Relaxed crystal structures

Li2Si2O5 (P2/c), relaxed in r2SCAN:
{"group": "P2/c", "cell": {"a": 7.597, "b": 5.957, "c": 4.836, "beta": 107.25}, "sites": [["Li", "4g", 0.1197, 0.3552, 0.1147], ["Si", "4g", 0.2858, 0.1493, 0.6886], ["O", "4g", 0.2523, 0.0893, 0.0029], ["O", "4g", 0.148, 0.3376, 0.5255], ["O", "2f", 0.5, 0.2199, 0.75]]}

Li2Si2O5 (C2/c), relaxed in r2SCAN:
{"group": "C2/c", "cell": {"a": 14.695, "b": 5.8, "c": 4.796, "beta": 89.64}, "sites": [["Li", "8f", 0.0587, 0.3498, 0.0552], ["Si", "8f", 0.148, 0.1558, 0.5516], ["O", "8f", 0.137, 0.0933, 0.8861], ["O", "8f", 0.0725, 0.3328, 0.4577], ["O", "4d", 0.25, 0.25, 0.5]]}

Li2Si2O5 (P-4), relaxed in r2SCAN:
{"group": "P-4", "cell": {"a": 6.553, "c": 4.932}, "sites": [["Li", "4h", 0.3765, 0.809, 0.4968], ["Si", "4h", 0.302, 0.0737, 0.0558], ["O", "4h", 0.1435, 0.1912, 0.8529], ["O", "4h", 0.3658, 0.1959, 0.3171], ["O", "2g", 0.5, 0, 0.8678]]}

LiScSiO4 (C2/m), relaxed in r2SCAN:
{"group": "C2/m", "cell": {"a": 5.025, "b": 8.868, "c": 8.764, "beta": 105.04}, "sites": [["Li", "4i", 0.1434, 0, 0.3994], ["Sc", "4g", 0, 0.1668, 0], ["Si", "4i", 0.4016, 0, 0.7935], ["O", "4i", 0.2533, 0, 0.1534], ["O", "4i", 0.2642, 0, 0.6109], ["O", "8j", 0.2104, 0.3489, 0.1272]]}

NaScSiO4 (R-3), relaxed in r2SCAN:
{"group": "R-3", "cell": {"a": 5.043, "c": 26.478}, "sites": [["Na", "6c", 0, 0, 0.2084], ["Sc", "6c", 0, 0, 0.3396], ["Si", "6c", 0, 0, 0.067], ["O", "6c", 0, 0, 0.1261], ["O", "18f", 0.0158, 0.3165, 0.9563]]}

Li2Si2O5 (I222), relaxed in r2SCAN:
{"group": "I222", "cell": {"a": 6.896, "b": 4.685, "c": 12.251}, "sites": [["Li", "8k", 0.1231, 0.6902, 0.0728], ["Si", "8k", 0.291, 0.1284, 0.1747], ["O", "8k", 0.1785, 0.8388, 0.2198], ["O", "8k", 0.167, 0.2743, 0.0812], ["O", "4j", 0, 0.5, 0.636]]}

Li2Si2O5 (C2/c), relaxed in r2SCAN:
{"group": "C2/c", "cell": {"a": 14.629, "b": 5.629, "c": 4.789, "beta": 89.82}, "sites": [["Li", "8f", 0.1988, 0.3456, 0.8074], ["Si", "8f", 0.1014, 0.1607, 0.3062], ["O", "8f", 0.1094, 0.0981, 0.642], ["O", "8f", 0.1827, 0.3282, 0.2124], ["O", "4e", 0, 0.2677, 0.25]]}

Li2SiO3 (Aem2), relaxed in r2SCAN:
{"group": "Aem2", "cell": {"a": 5.397, "b": 9.59, "c": 4.656}, "sites": [["Li", "8d", 0.3335, 0.0848, 0], ["Si", "4c", 0.1731, 0.25, 0.4984], ["O", "4c", 0.1132, 0.25, 0.8529], ["O", "8d", 0.3128, 0.1094, 0.4157]]}
